Relaxed structures from a DFT study of N at the Σ3 (112)[1-10] symmetric tilt grain boundary in fcc Rh

They can include metastable forms and reference structures, such as a clean host or a free molecule. Learned potentials proposed many of the starting structures, and made any amorphous part.

A periodic cell (1 N and 127 Rh atoms), relaxed in r2SCAN with the first 24 atoms held:
128
Lattice="5.3749 6.5829 0 -5.3749 6.5829 0 0 0 25.2378" pbc="T T T"
Rh 0.672 1.58 0.533
Rh -2.016 8.163 0.533
Rh 0.672 8.163 0.533
Rh 3.359 8.163 0.533
Rh -3.359 6.036 1.347
Rh -0.672 6.036 1.347
Rh 2.016 6.036 1.347
Rh 4.703 6.036 1.347
Rh -2.016 3.812 1.971
Rh 0.672 3.812 1.971
Rh -2.016 10.395 1.971
Rh 0.672 10.395 1.971
Rh -4.703 7.104 23.267
Rh -2.016 7.104 23.267
Rh 0.672 7.104 23.267
Rh 3.359 7.104 23.267
Rh -0.672 2.744 23.891
Rh 2.016 2.744 23.891
Rh -0.672 9.327 23.891
Rh 2.016 9.327 23.891
Rh -2.016 4.871 24.705
Rh 0.672 4.871 24.705
Rh 3.359 4.871 24.705
Rh 0.672 11.454 24.705
Rh -0.672 1.646 2.818
Rh -3.36 8.228 2.816
Rh -0.672 8.227 2.814
Rh 2.016 8.227 2.816
Rh -4.703 6.024 3.645
Rh -2.014 6.021 3.643
Rh 0.67 6.021 3.644
Rh 3.359 6.025 3.646
Rh -0.673 3.834 4.338
Rh 2.014 3.835 4.333
Rh -0.673 10.417 4.332
Rh 2.014 10.418 4.333
Rh -2.013 8.229 5.146
Rh 0.669 8.229 5.147
Rh 0.677 1.65 5.157
Rh 3.354 8.233 5.157
Rh -3.364 6.038 5.947
Rh 2.017 6.037 5.947
Rh -0.674 6.042 5.958
Rh 4.702 6.038 5.956
Rh -2.018 3.84 6.664
Rh 0.675 3.84 6.663
Rh -2.012 10.416 6.665
Rh 0.668 10.416 6.664
Rh -0.673 1.652 7.462
Rh -3.36 8.224 7.468
Rh -0.673 8.227 7.476
Rh 2.013 8.224 7.469
Rh -4.703 6.041 8.281
Rh -2.01 6.049 8.284
Rh 0.665 6.05 8.284
Rh 3.359 6.04 8.281
Rh -0.673 3.872 8.97
Rh 2.017 3.855 8.967
Rh -0.673 10.428 8.993
Rh 2.011 10.437 8.967
Rh 0.662 1.652 9.786
Rh -2.027 8.234 9.82
Rh 0.68 8.234 9.819
Rh 3.367 8.234 9.786
Rh -3.373 6.066 10.645
Rh 2.027 6.064 10.644
Rh 4.701 6.056 10.657
Rh -0.673 6.165 10.704
Rh -2.042 3.832 11.24
Rh 0.694 3.832 11.24
Rh -1.994 10.38 11.277
Rh 0.648 10.381 11.275
Rh -0.674 1.73 12.095
Rh -3.408 8.321 12.062
Rh 2.059 8.322 12.062
N -0.672 6.751 12.536
Rh -0.675 4.892 13.144
Rh -3.39 4.958 13.147
Rh 2.04 4.959 13.147
Rh -0.674 11.562 13.149
Rh -2.018 7.186 13.865
Rh 0.671 7.186 13.867
Rh -4.689 7.106 13.959
Rh 3.343 7.105 13.958
Rh -0.673 2.712 14.65
Rh 2.011 2.75 14.581
Rh 2.017 9.332 14.58
Rh -0.674 9.373 14.657
Rh 3.352 4.931 15.441
Rh 0.674 11.513 15.441
Rh -2.025 4.914 15.452
Rh 0.676 4.914 15.452
Rh -3.355 7.128 16.248
Rh -0.673 7.14 16.242
Rh 2.009 7.129 16.247
Rh 4.701 7.111 16.271
Rh -2.018 2.734 16.96
Rh 0.672 2.733 16.96
Rh -2.019 9.321 16.962
Rh 0.673 9.321 16.962
Rh -3.36 4.932 17.771
Rh -0.673 4.931 17.767
Rh 2.014 4.932 17.771
Rh -0.673 11.514 17.778
Rh -4.706 7.123 18.581
Rh -2.016 7.12 18.561
Rh 0.671 7.12 18.561
Rh 3.36 7.123 18.581
Rh -0.673 2.742 19.29
Rh 2.017 2.738 19.285
Rh -0.673 9.321 19.288
Rh 2.012 9.322 19.285
Rh -2.016 4.932 20.087
Rh 0.671 4.932 20.087
Rh 3.358 4.93 20.093
Rh 0.672 11.512 20.093
Rh -3.355 7.121 20.898
Rh -0.672 7.118 20.903
Rh 2.011 7.121 20.898
Rh 4.703 7.121 20.899
Rh -2.017 2.725 21.597
Rh 0.672 2.725 21.597
Rh -2.015 9.308 21.597
Rh 0.671 9.308 21.597
Rh -3.359 4.934 22.423
Rh -0.672 4.935 22.421
Rh 2.015 4.935 22.423
Rh -0.672 11.518 22.425

A slab (1 N and 128 Rh atoms), relaxed in r2SCAN with the first 24 atoms held:
129
Lattice="5.3749 6.5829 0 -5.3749 6.5829 0 0 0 36.99" pbc="T T F"
Rh -4.706 7.118 16.522
Rh -2.018 7.118 16.522
Rh 0.669 7.118 16.522
Rh 3.356 7.118 16.522
Rh -0.675 2.756 17.149
Rh 2.013 2.756 17.149
Rh -0.675 9.339 17.149
Rh 2.013 9.339 17.149
Rh -2.019 4.884 17.958
Rh 0.669 4.884 17.958
Rh 3.357 4.884 17.958
Rh 0.669 11.467 17.958
Rh 0.669 1.593 19.028
Rh -2.018 8.175 19.028
Rh 0.669 8.175 19.028
Rh 3.356 8.175 19.028
Rh -3.362 6.047 19.837
Rh -0.675 6.047 19.837
Rh 2.013 6.048 19.837
Rh 4.7 6.047 19.837
Rh -2.019 3.826 20.464
Rh 0.669 3.826 20.464
Rh -2.018 10.409 20.464
Rh 0.669 10.409 20.464
Rh -3.362 5.004 6.497
Rh -0.675 5.003 6.496
Rh 2.013 5.003 6.496
Rh -0.675 11.586 6.496
Rh -4.707 7.145 7.215
Rh -2.02 7.145 7.215
Rh 0.667 7.145 7.215
Rh 3.355 7.145 7.215
Rh -0.675 2.736 7.86
Rh 2.012 2.736 7.86
Rh -0.675 9.319 7.86
Rh 2.012 9.319 7.86
Rh -2.019 4.941 8.713
Rh 0.669 4.941 8.713
Rh 3.356 4.941 8.713
Rh 0.669 11.523 8.714
Rh -3.363 7.163 9.509
Rh -0.676 7.163 9.509
Rh 2.012 7.163 9.509
Rh 4.699 7.163 9.509
Rh -2.018 2.762 10.22
Rh 0.669 2.761 10.22
Rh -2.018 9.344 10.22
Rh 0.669 9.344 10.22
Rh -3.361 4.943 11.011
Rh -0.674 4.943 11.011
Rh 2.013 4.942 11.011
Rh -0.674 11.525 11.011
Rh -4.706 7.135 11.808
Rh -2.018 7.135 11.808
Rh 0.669 7.135 11.808
Rh 3.357 7.135 11.808
Rh -0.674 2.758 12.543
Rh 2.013 2.758 12.543
Rh -0.674 9.34 12.543
Rh 2.013 9.34 12.542
Rh -2.018 4.953 13.348
Rh 0.669 4.953 13.348
Rh 3.356 4.953 13.348
Rh 0.669 11.536 13.348
Rh -3.362 7.14 14.148
Rh -0.674 7.14 14.149
Rh 2.013 7.14 14.149
Rh 4.7 7.14 14.149
Rh -2.018 2.742 14.848
Rh 0.669 2.742 14.849
Rh -2.018 9.325 14.848
Rh 0.669 9.325 14.849
Rh -3.362 4.951 15.679
Rh -0.675 4.951 15.679
Rh 2.013 4.951 15.678
Rh -0.675 11.534 15.678
Rh -0.676 1.657 21.31
Rh -3.362 8.24 21.309
Rh -0.672 8.241 21.309
Rh 2.01 8.242 21.31
Rh -4.706 6.03 22.135
Rh -2.017 6.031 22.137
Rh 0.669 6.029 22.135
Rh 3.355 6.031 22.137
Rh -0.673 3.843 22.838
Rh 2.01 3.843 22.838
Rh -0.678 10.427 22.838
Rh 2.015 10.427 22.838
Rh 0.668 1.657 23.642
Rh -2.023 8.239 23.642
Rh 0.668 8.239 23.64
Rh 3.36 8.239 23.642
Rh -3.361 6.044 24.441
Rh -0.673 6.041 24.445
Rh 2.011 6.041 24.444
Rh 4.699 6.044 24.441
Rh -2.019 3.839 25.177
Rh 0.669 3.838 25.186
Rh -2.02 10.422 25.176
Rh 0.668 10.42 25.184
Rh -0.681 1.647 25.975
Rh -3.358 8.23 25.976
Rh -0.669 8.223 25.969
Rh 2.006 8.224 25.968
Rh -4.707 6.034 26.747
Rh -2.014 6.048 26.764
Rh 0.668 6.043 26.774
Rh 3.349 6.048 26.763
Rh -0.67 3.858 27.504
Rh 2.005 3.858 27.504
Rh -0.683 10.441 27.472
Rh 2.018 10.441 27.472
Rh 0.667 1.621 28.253
Rh -2.037 8.231 28.283
Rh 0.667 8.23 28.275
Rh 3.372 8.23 28.284
Rh -3.38 6.022 29.099
Rh -0.688 6.033 29.133
Rh 2.021 6.034 29.133
Rh 4.712 6.022 29.099
Rh -2.069 3.864 29.757
Rh 0.668 3.908 29.841
Rh -1.971 10.448 29.757
Rh 0.667 10.436 29.778
Rh -0.651 8.298 30.506
Rh 1.986 8.299 30.505
Rh -0.764 1.588 30.577
Rh -3.276 8.169 30.575
N 0.669 2.596 31.213

A slab (1 N and 128 Rh atoms), relaxed in r2SCAN with the first 24 atoms held:
129
Lattice="5.3749 6.5829 0 -5.3749 6.5829 0 0 0 36.99" pbc="T T F"
Rh -4.706 7.118 16.522
Rh -2.018 7.118 16.522
Rh 0.669 7.118 16.522
Rh 3.356 7.118 16.522
Rh -0.675 2.756 17.149
Rh 2.013 2.756 17.149
Rh -0.675 9.339 17.149
Rh 2.013 9.339 17.149
Rh -2.019 4.884 17.958
Rh 0.669 4.884 17.958
Rh 3.357 4.884 17.958
Rh 0.669 11.467 17.958
Rh 0.669 1.593 19.028
Rh -2.018 8.175 19.028
Rh 0.669 8.175 19.028
Rh 3.356 8.175 19.028
Rh -3.362 6.047 19.837
Rh -0.675 6.047 19.837
Rh 2.013 6.048 19.837
Rh 4.7 6.047 19.837
Rh -2.019 3.826 20.464
Rh 0.669 3.826 20.464
Rh -2.018 10.409 20.464
Rh 0.669 10.409 20.464
Rh -3.363 5.001 6.496
Rh -0.675 5.001 6.496
Rh 2.012 5.001 6.496
Rh -0.675 11.584 6.496
Rh -4.708 7.143 7.214
Rh -2.021 7.143 7.214
Rh 0.667 7.143 7.214
Rh 3.354 7.143 7.214
Rh -0.676 2.734 7.859
Rh 2.012 2.734 7.859
Rh -0.676 9.317 7.859
Rh 2.012 9.317 7.859
Rh -2.019 4.939 8.713
Rh 0.668 4.939 8.713
Rh 3.356 4.939 8.713
Rh 0.668 11.521 8.713
Rh -3.364 7.161 9.508
Rh -0.676 7.161 9.508
Rh 2.011 7.162 9.508
Rh 4.699 7.162 9.508
Rh -2.019 2.76 10.219
Rh 0.669 2.76 10.219
Rh -2.019 9.343 10.219
Rh 0.669 9.343 10.219
Rh -3.362 4.941 11.011
Rh -0.674 4.941 11.011
Rh 2.013 4.941 11.011
Rh -0.675 11.524 11.011
Rh -4.706 7.133 11.807
Rh -2.019 7.133 11.807
Rh 0.669 7.133 11.807
Rh 3.356 7.133 11.807
Rh -0.675 2.756 12.542
Rh 2.013 2.756 12.542
Rh -0.674 9.339 12.542
Rh 2.013 9.339 12.542
Rh -2.019 4.952 13.348
Rh 0.669 4.952 13.348
Rh 3.356 4.952 13.348
Rh 0.669 11.535 13.348
Rh -3.362 7.139 14.148
Rh -0.675 7.139 14.148
Rh 2.013 7.139 14.149
Rh 4.7 7.139 14.148
Rh -2.018 2.741 14.848
Rh 0.669 2.741 14.849
Rh -2.019 9.324 14.848
Rh 0.669 9.324 14.848
Rh -3.362 4.95 15.678
Rh -0.675 4.95 15.678
Rh 2.013 4.95 15.679
Rh -0.675 11.533 15.678
Rh -0.675 1.66 21.309
Rh -3.362 8.24 21.306
Rh -0.675 8.243 21.309
Rh 2.013 8.241 21.308
Rh -4.708 6.032 22.135
Rh -2.016 6.032 22.135
Rh 0.67 6.03 22.135
Rh 3.355 6.03 22.135
Rh -0.671 3.846 22.843
Rh 2.012 3.845 22.838
Rh -0.679 10.429 22.843
Rh 2.012 10.427 22.839
Rh 0.669 1.659 23.639
Rh -2.019 8.242 23.639
Rh 0.669 8.241 23.64
Rh 3.356 8.241 23.64
Rh -3.362 6.048 24.44
Rh -0.676 6.048 24.436
Rh 2.013 6.046 24.446
Rh 4.701 6.048 24.435
Rh -2.024 3.84 25.18
Rh 0.662 3.844 25.178
Rh -2.013 10.427 25.177
Rh 0.673 10.423 25.18
Rh -0.681 1.651 25.975
Rh -3.363 8.228 25.971
Rh -0.67 8.233 25.975
Rh 2.013 8.226 25.977
Rh -4.708 6.039 26.745
Rh -2.017 6.039 26.745
Rh 0.67 6.047 26.774
Rh 3.355 6.048 26.774
Rh 2.011 3.846 27.456
Rh -0.653 3.876 27.498
Rh 2.011 10.448 27.482
Rh -0.699 10.458 27.497
Rh 0.676 1.647 28.267
Rh -2.028 8.23 28.266
Rh 0.666 8.236 28.277
Rh 3.356 8.237 28.278
Rh -3.363 6.014 29.117
Rh -0.727 6.049 29.094
Rh 4.75 6.05 29.093
Rh 2.012 6.074 29.169
Rh -2.027 3.865 29.785
Rh 0.673 10.448 29.785
Rh 0.613 3.81 29.881
Rh -1.965 10.391 29.881
Rh -0.7 1.683 30.501
Rh -3.364 8.166 30.503
Rh -0.653 8.267 30.501
Rh 2.011 8.337 30.516
N 2.011 4.826 30.612

A slab (1 N and 128 Rh atoms), relaxed in r2SCAN with the first 24 atoms held:
129
Lattice="5.3749 6.5829 0 -5.3749 6.5829 0 0 0 36.99" pbc="T T F"
Rh -4.706 7.118 16.522
Rh -2.018 7.118 16.522
Rh 0.669 7.118 16.522
Rh 3.356 7.118 16.522
Rh -0.675 2.756 17.149
Rh 2.013 2.756 17.149
Rh -0.675 9.339 17.149
Rh 2.013 9.339 17.149
Rh -2.019 4.884 17.958
Rh 0.669 4.884 17.958
Rh 3.357 4.884 17.958
Rh 0.669 11.467 17.958
Rh 0.669 1.593 19.028
Rh -2.018 8.175 19.028
Rh 0.669 8.175 19.028
Rh 3.356 8.175 19.028
Rh -3.362 6.047 19.837
Rh -0.675 6.047 19.837
Rh 2.013 6.048 19.837
Rh 4.7 6.047 19.837
Rh -2.019 3.826 20.464
Rh 0.669 3.826 20.464
Rh -2.018 10.409 20.464
Rh 0.669 10.409 20.464
Rh -3.363 5.002 6.495
Rh -0.675 5.002 6.495
Rh 2.012 5.002 6.495
Rh -0.675 11.585 6.495
Rh -4.708 7.143 7.214
Rh -2.021 7.143 7.214
Rh 0.667 7.143 7.214
Rh 3.354 7.143 7.214
Rh -0.676 2.734 7.859
Rh 2.011 2.734 7.859
Rh -0.676 9.317 7.859
Rh 2.011 9.317 7.859
Rh -2.019 4.939 8.712
Rh 0.668 4.939 8.712
Rh 3.355 4.939 8.712
Rh 0.668 11.522 8.712
Rh -3.364 7.162 9.508
Rh -0.676 7.162 9.508
Rh 2.011 7.162 9.508
Rh 4.699 7.162 9.508
Rh -2.019 2.76 10.219
Rh 0.669 2.76 10.219
Rh -2.019 9.343 10.219
Rh 0.669 9.343 10.219
Rh -3.362 4.941 11.011
Rh -0.675 4.941 11.011
Rh 2.013 4.941 11.011
Rh -0.675 11.524 11.011
Rh -4.706 7.134 11.807
Rh -2.019 7.134 11.807
Rh 0.669 7.134 11.807
Rh 3.356 7.134 11.807
Rh -0.675 2.757 12.542
Rh 2.013 2.757 12.542
Rh -0.675 9.339 12.542
Rh 2.013 9.339 12.542
Rh -2.019 4.952 13.347
Rh 0.669 4.952 13.347
Rh 3.356 4.952 13.347
Rh 0.669 11.535 13.348
Rh -3.362 7.139 14.148
Rh -0.675 7.139 14.148
Rh 2.013 7.14 14.148
Rh 4.7 7.14 14.148
Rh -2.018 2.742 14.848
Rh 0.669 2.741 14.848
Rh -2.019 9.324 14.848
Rh 0.669 9.324 14.849
Rh -3.362 4.951 15.678
Rh -0.675 4.95 15.678
Rh 2.013 4.95 15.678
Rh -0.675 11.534 15.678
Rh -0.677 1.658 21.308
Rh -3.36 8.241 21.309
Rh -0.672 8.242 21.311
Rh 2.01 8.242 21.311
Rh -4.706 6.033 22.137
Rh -2.019 6.034 22.137
Rh 0.669 6.032 22.135
Rh 3.356 6.034 22.137
Rh -0.674 3.847 22.836
Rh 2.012 3.847 22.836
Rh -0.675 10.431 22.837
Rh 2.013 10.431 22.837
Rh 0.668 1.66 23.637
Rh -2.025 8.244 23.644
Rh 0.668 8.242 23.64
Rh 3.362 8.244 23.645
Rh -3.362 6.047 24.445
Rh -0.675 6.042 24.443
Rh 2.013 6.042 24.443
Rh 4.7 6.047 24.444
Rh -2.019 3.841 25.18
Rh 0.669 3.837 25.181
Rh -2.019 10.424 25.18
Rh 0.668 10.429 25.184
Rh -0.683 1.652 25.978
Rh -3.355 8.235 25.978
Rh -0.664 8.233 25.955
Rh 2.002 8.233 25.955
Rh -4.707 6.051 26.765
Rh -2.017 6.056 26.762
Rh 0.668 6.054 26.764
Rh 3.353 6.056 26.762
Rh -0.672 3.866 27.489
Rh 2.008 3.867 27.489
Rh -0.68 10.443 27.484
Rh 2.016 10.443 27.484
Rh 0.668 1.635 28.265
Rh -2.032 8.231 28.29
Rh 0.668 8.227 28.274
Rh 3.367 8.231 28.291
Rh -3.364 6.03 29.094
Rh -0.682 6.027 29.121
Rh 2.017 6.027 29.12
Rh 4.698 6.03 29.094
Rh -2.018 3.851 29.77
Rh 0.668 3.882 29.76
Rh -2.022 10.434 29.77
Rh 0.667 10.422 29.774
Rh -0.675 8.295 30.498
Rh 2.009 8.294 30.499
Rh -0.751 1.661 30.632
Rh -3.29 8.243 30.631
N 0.667 1.497 31.693

A slab (1 N and 128 Rh atoms), relaxed in r2SCAN with the first 24 atoms held:
129
Lattice="5.3749 6.5829 0 -5.3749 6.5829 0 0 0 36.99" pbc="T T F"
Rh -4.706 7.118 16.522
Rh -2.018 7.118 16.522
Rh 0.669 7.118 16.522
Rh 3.356 7.118 16.522
Rh -0.675 2.756 17.149
Rh 2.013 2.756 17.149
Rh -0.675 9.339 17.149
Rh 2.013 9.339 17.149
Rh -2.019 4.884 17.958
Rh 0.669 4.884 17.958
Rh 3.357 4.884 17.958
Rh 0.669 11.467 17.958
Rh 0.669 1.593 19.028
Rh -2.018 8.175 19.028
Rh 0.669 8.175 19.028
Rh 3.356 8.175 19.028
Rh -3.362 6.047 19.837
Rh -0.675 6.047 19.837
Rh 2.013 6.048 19.837
Rh 4.7 6.047 19.837
Rh -2.019 3.826 20.464
Rh 0.669 3.826 20.464
Rh -2.018 10.409 20.464
Rh 0.669 10.409 20.464
Rh -3.363 5.001 6.495
Rh -0.676 5.001 6.495
Rh 2.012 5.001 6.495
Rh -0.676 11.584 6.495
Rh -4.709 7.143 7.214
Rh -2.021 7.143 7.214
Rh 0.666 7.143 7.214
Rh 3.354 7.143 7.214
Rh -0.676 2.734 7.859
Rh 2.011 2.733 7.859
Rh -0.676 9.316 7.859
Rh 2.011 9.316 7.859
Rh -2.02 4.938 8.712
Rh 0.668 4.938 8.712
Rh 3.355 4.938 8.712
Rh 0.668 11.521 8.712
Rh -3.364 7.161 9.508
Rh -0.677 7.161 9.508
Rh 2.011 7.161 9.508
Rh 4.698 7.161 9.508
Rh -2.019 2.76 10.219
Rh 0.668 2.759 10.219
Rh -2.019 9.342 10.219
Rh 0.668 9.342 10.219
Rh -3.362 4.941 11.01
Rh -0.675 4.941 11.011
Rh 2.012 4.941 11.011
Rh -0.675 11.523 11.011
Rh -4.706 7.133 11.807
Rh -2.019 7.133 11.807
Rh 0.668 7.133 11.807
Rh 3.356 7.133 11.807
Rh -0.675 2.756 12.542
Rh 2.013 2.756 12.542
Rh -0.675 9.339 12.542
Rh 2.013 9.339 12.542
Rh -2.019 4.952 13.347
Rh 0.668 4.952 13.347
Rh 3.356 4.952 13.347
Rh 0.668 11.535 13.347
Rh -3.363 7.139 14.148
Rh -0.675 7.139 14.148
Rh 2.012 7.139 14.148
Rh 4.7 7.139 14.148
Rh -2.019 2.741 14.848
Rh 0.669 2.741 14.848
Rh -2.019 9.324 14.848
Rh 0.669 9.324 14.848
Rh -3.362 4.951 15.678
Rh -0.675 4.95 15.678
Rh 2.013 4.95 15.678
Rh -0.675 11.533 15.678
Rh -0.674 1.659 21.308
Rh -3.362 8.241 21.309
Rh -0.675 8.242 21.308
Rh 2.013 8.242 21.307
Rh -4.706 6.033 22.136
Rh -2.018 6.033 22.136
Rh 0.67 6.031 22.135
Rh 3.355 6.031 22.135
Rh -0.669 3.848 22.841
Rh 2.013 3.844 22.834
Rh -0.681 10.43 22.841
Rh 2.013 10.429 22.839
Rh 0.67 1.66 23.643
Rh -2.021 8.243 23.642
Rh 0.664 8.239 23.635
Rh 3.36 8.239 23.635
Rh -0.676 6.047 24.444
Rh 2.013 6.048 24.443
Rh 4.702 6.047 24.443
Rh -3.362 6.052 24.445
Rh -2.023 3.846 25.162
Rh 0.667 3.845 25.188
Rh -2.017 10.428 25.188
Rh 0.673 10.428 25.162
Rh -0.672 1.655 25.971
Rh -3.363 8.238 25.983
Rh -0.678 8.237 25.972
Rh 2.013 8.237 25.966
Rh -4.703 6.044 26.771
Rh -2.023 6.043 26.773
Rh 0.666 6.048 26.762
Rh 3.359 6.049 26.762
Rh -0.667 3.866 27.49
Rh 2.012 3.867 27.497
Rh -0.685 10.449 27.49
Rh 2.011 10.431 27.457
Rh 0.669 1.639 28.276
Rh -2.022 8.221 28.276
Rh 0.657 8.24 28.26
Rh 3.365 8.24 28.259
Rh -3.364 6.008 29.118
Rh -0.676 6.024 29.117
Rh 4.7 6.024 29.116
Rh 2.012 6.08 29.073
Rh -2.002 3.854 29.766
Rh 0.649 10.437 29.766
Rh 0.643 3.913 29.915
Rh -1.997 10.495 29.915
Rh -0.751 1.649 30.499
Rh -0.601 8.235 30.499
Rh -3.364 8.296 30.548
Rh 2.012 8.312 30.482
N 2.01 3.515 31.168
